Relaxed structures from a DFT study of these cases:
- the step along [1-210] (that of faces tilted towards (10-10)) on the (10-11) surface of Ru (P63/mmc); unreconstructed, terrace ending in a close pair of planes, one layer high, from the vicinal (40-43) surface with terraces 18.2 Å wide
- the (40-43) surface of Ru (P63/mmc); unreconstructed, terrace ending in a close pair of planes, vicinal to (10-11)

They can include metastable forms, forms that only their symmetry keeps from distorting, and reference structures, such as a clean host or a free molecule. Many lattices were held, and may come from another functional.

A slab (66 Ru atoms), relaxed in PBEsol:
66
Lattice="2.6867 0 0 1.3434 18.3225 0 0 0 29.8" pbc="T T F"
Ru 0.672 4.453 6.117
Ru 2.015 9.128 6.638
Ru 0.672 6.911 6.695
Ru 2.015 11.712 7.204
Ru 3.358 13.92 7.163
Ru 0.672 0.385 7.686
Ru 3.358 16.509 7.722
Ru 0.672 2.995 8.2
Ru 2.015 5.219 8.159
Ru 3.358 10.025 8.672
Ru 2.015 7.785 8.758
Ru 2.015 14.828 9.199
Ru 3.358 12.579 9.28
Ru 2.015 1.323 9.706
Ru 2.015 17.376 9.802
Ru 0.672 6.124 10.305
Ru 2.015 3.845 10.354
Ru 2.015 10.925 10.841
Ru 0.672 8.672 10.934
Ru 3.358 15.724 11.369
Ru 2.015 13.474 11.463
Ru 0.672 2.197 11.896
Ru 3.358 18.273 11.985
Ru 2.015 7.001 12.439
Ru 0.672 4.747 12.529
Ru 3.358 11.809 12.975
Ru 2.015 9.552 13.072
Ru 2.015 16.609 13.51
Ru 3.358 14.354 13.607
Ru 2.015 3.077 14.044
Ru 0.672 0.828 14.134
Ru 0.672 7.884 14.59
Ru 2.015 5.628 14.667
Ru 2.015 12.694 15.133
Ru 3.358 10.438 15.21
Ru 3.358 17.494 15.666
Ru 2.015 15.246 15.756
Ru 0.672 3.969 16.193
Ru 2.015 1.714 16.29
Ru 2.015 8.771 16.728
Ru 0.672 6.513 16.825
Ru 3.358 13.576 17.271
Ru 2.015 11.322 17.361
Ru 0.672 0.05 17.815
Ru 3.358 16.126 17.904
Ru 2.015 4.849 18.337
Ru 0.672 2.599 18.431
Ru 3.358 9.65 18.866
Ru 2.015 7.398 18.959
Ru 2.015 14.478 19.446
Ru 3.358 12.199 19.495
Ru 2.015 0.947 19.998
Ru 2.015 17 20.094
Ru 0.672 5.743 20.52
Ru 2.015 3.494 20.601
Ru 2.015 10.538 21.042
Ru 0.672 8.298 21.128
Ru 2.015 13.103 21.641
Ru 3.358 15.327 21.6
Ru 0.672 1.813 22.078
Ru 3.358 17.937 22.114
Ru 0.672 4.403 22.637
Ru 2.015 6.611 22.596
Ru 3.358 11.411 23.105
Ru 2.015 9.195 23.162
Ru 3.358 13.87 23.683

A slab (48 Ru atoms), relaxed in PBEsol:
48
Lattice="2.6867 0 0 1.3434 18.3225 0 0 0 25" pbc="T T F"
Ru 2.687 7.743 6.124
Ru 2.687 10.198 6.71
Ru 1.343 12.414 6.659
Ru 1.343 14.995 7.225
Ru 2.687 17.201 7.175
Ru 1.343 1.467 7.741
Ru 2.687 3.665 7.7
Ru 2.687 6.281 8.209
Ru 1.343 8.507 8.173
Ru 2.687 13.303 8.7
Ru 1.343 11.067 8.78
Ru 1.343 18.105 9.221
Ru 2.687 15.862 9.293
Ru 1.343 4.606 9.721
Ru 2.687 2.335 9.812
Ru 2.687 9.414 10.326
Ru 1.343 7.131 10.358
Ru 1.343 14.206 10.868
Ru 2.687 11.96 10.964
Ru 1.343 0.68 11.384
Ru 1.343 16.749 11.483
Ru 2.687 5.482 11.901
Ru 1.343 3.232 11.999
Ru 2.687 8.036 12.538
Ru 1.343 10.286 12.462
Ru 2.687 15.091 13.001
Ru 1.343 12.841 13.099
Ru 2.687 1.574 13.517
Ru 2.687 17.642 13.616
Ru 1.343 6.363 14.036
Ru 2.687 4.116 14.132
Ru 2.687 11.192 14.642
Ru 1.343 8.909 14.674
Ru 1.343 15.987 15.188
Ru 2.687 13.717 15.279
Ru 1.343 2.46 15.707
Ru 2.687 0.218 15.779
Ru 2.687 7.256 16.22
Ru 1.343 5.019 16.3
Ru 2.687 9.815 16.827
Ru 1.343 12.042 16.791
Ru 1.343 14.657 17.3
Ru 2.687 16.856 17.259
Ru 1.343 1.121 17.825
Ru 2.687 3.327 17.775
Ru 2.687 5.909 18.341
Ru 1.343 8.125 18.29
Ru 1.343 10.58 18.876

A slab (66 Ru atoms), relaxed in PBEsol:
66
Lattice="2.6867 0 0 1.3434 18.3225 0 0 0 29.3" pbc="T T F"
Ru 1.343 6.746 6.12
Ru 2.687 4.536 6.195
Ru 1.343 9.323 6.692
Ru 2.687 11.536 6.657
Ru 2.687 14.121 7.225
Ru 1.343 16.327 7.177
Ru 1.343 2.807 7.617
Ru 2.687 0.595 7.739
Ru 1.343 5.392 8.223
Ru 2.687 7.634 8.159
Ru 1.343 12.427 8.693
Ru 2.687 10.186 8.765
Ru 2.687 17.229 9.215
Ru 1.343 14.987 9.296
Ru 2.687 3.705 9.737
Ru 1.343 1.437 9.826
Ru 1.343 8.525 10.325
Ru 2.687 6.264 10.404
Ru 1.343 11.076 10.948
Ru 2.687 13.326 10.862
Ru 1.343 18.125 11.384
Ru 2.687 15.88 11.482
Ru 1.343 4.6 11.908
Ru 2.687 2.355 11.999
Ru 2.687 9.409 12.454
Ru 1.343 7.151 12.551
Ru 1.343 14.211 13
Ru 2.687 11.954 13.09
Ru 1.343 0.681 13.526
Ru 1.343 16.751 13.628
Ru 1.343 3.228 14.141
Ru 2.687 5.48 14.062
Ru 1.343 10.29 14.611
Ru 2.687 8.033 14.689
Ru 1.343 12.843 15.238
Ru 2.687 15.095 15.159
Ru 2.687 1.572 15.672
Ru 2.687 17.642 15.774
Ru 1.343 6.369 16.21
Ru 2.687 4.111 16.3
Ru 2.687 11.172 16.749
Ru 1.343 8.913 16.846
Ru 1.343 15.968 17.301
Ru 2.687 13.723 17.392
Ru 1.343 2.443 17.818
Ru 2.687 0.197 17.916
Ru 1.343 4.997 18.438
Ru 2.687 7.246 18.352
Ru 1.343 12.059 18.896
Ru 2.687 9.798 18.975
Ru 2.687 16.886 19.474
Ru 1.343 14.618 19.563
Ru 2.687 3.336 20.004
Ru 1.343 1.094 20.085
Ru 1.343 8.136 20.535
Ru 2.687 5.896 20.607
Ru 1.343 10.689 21.141
Ru 2.687 12.931 21.077
Ru 1.343 17.728 21.561
Ru 2.687 15.516 21.683
Ru 2.687 1.995 22.123
Ru 1.343 4.202 22.075
Ru 1.343 6.786 22.643
Ru 2.687 9 22.608
Ru 1.343 13.786 23.105
Ru 2.687 11.576 23.18

A slab (48 Ru atoms), relaxed in PBEsol:
48
Lattice="2.6867 0 0 1.3434 18.3225 0 0 0 24.5" pbc="T T F"
Ru 3.358 10.031 6.147
Ru 2.015 7.825 6.222
Ru 3.358 12.605 6.716
Ru 2.015 14.818 6.677
Ru 2.015 1.283 7.186
Ru 2.015 17.4 7.235
Ru 0.672 6.091 7.638
Ru 2.015 3.877 7.754
Ru 2.015 10.921 8.188
Ru 0.672 8.682 8.253
Ru 3.358 15.708 8.713
Ru 2.015 13.47 8.789
Ru 0.672 2.183 9.226
Ru 3.358 18.266 9.303
Ru 0.672 4.717 9.839
Ru 2.015 6.992 9.76
Ru 2.015 9.553 10.429
Ru 3.358 11.814 10.355
Ru 2.015 16.608 10.876
Ru 3.358 14.358 10.973
Ru 2.015 3.083 11.392
Ru 0.672 0.83 11.492
Ru 0.672 7.88 11.919
Ru 2.015 5.632 12.015
Ru 2.015 12.69 12.485
Ru 3.358 10.443 12.581
Ru 3.358 17.492 13.008
Ru 2.015 15.24 13.108
Ru 0.672 3.964 13.527
Ru 2.015 1.715 13.624
Ru 0.672 6.509 14.145
Ru 2.015 8.769 14.071
Ru 2.015 11.331 14.74
Ru 3.358 13.606 14.661
Ru 0.672 0.056 15.197
Ru 3.358 16.14 15.274
Ru 2.015 4.853 15.711
Ru 0.672 2.614 15.787
Ru 3.358 9.64 16.247
Ru 2.015 7.402 16.312
Ru 2.015 14.445 16.746
Ru 3.358 12.231 16.862
Ru 2.015 0.923 17.265
Ru 2.015 17.039 17.314
Ru 2.015 3.505 17.823
Ru 0.672 5.717 17.784
Ru 2.015 10.497 18.278
Ru 0.672 8.291 18.353
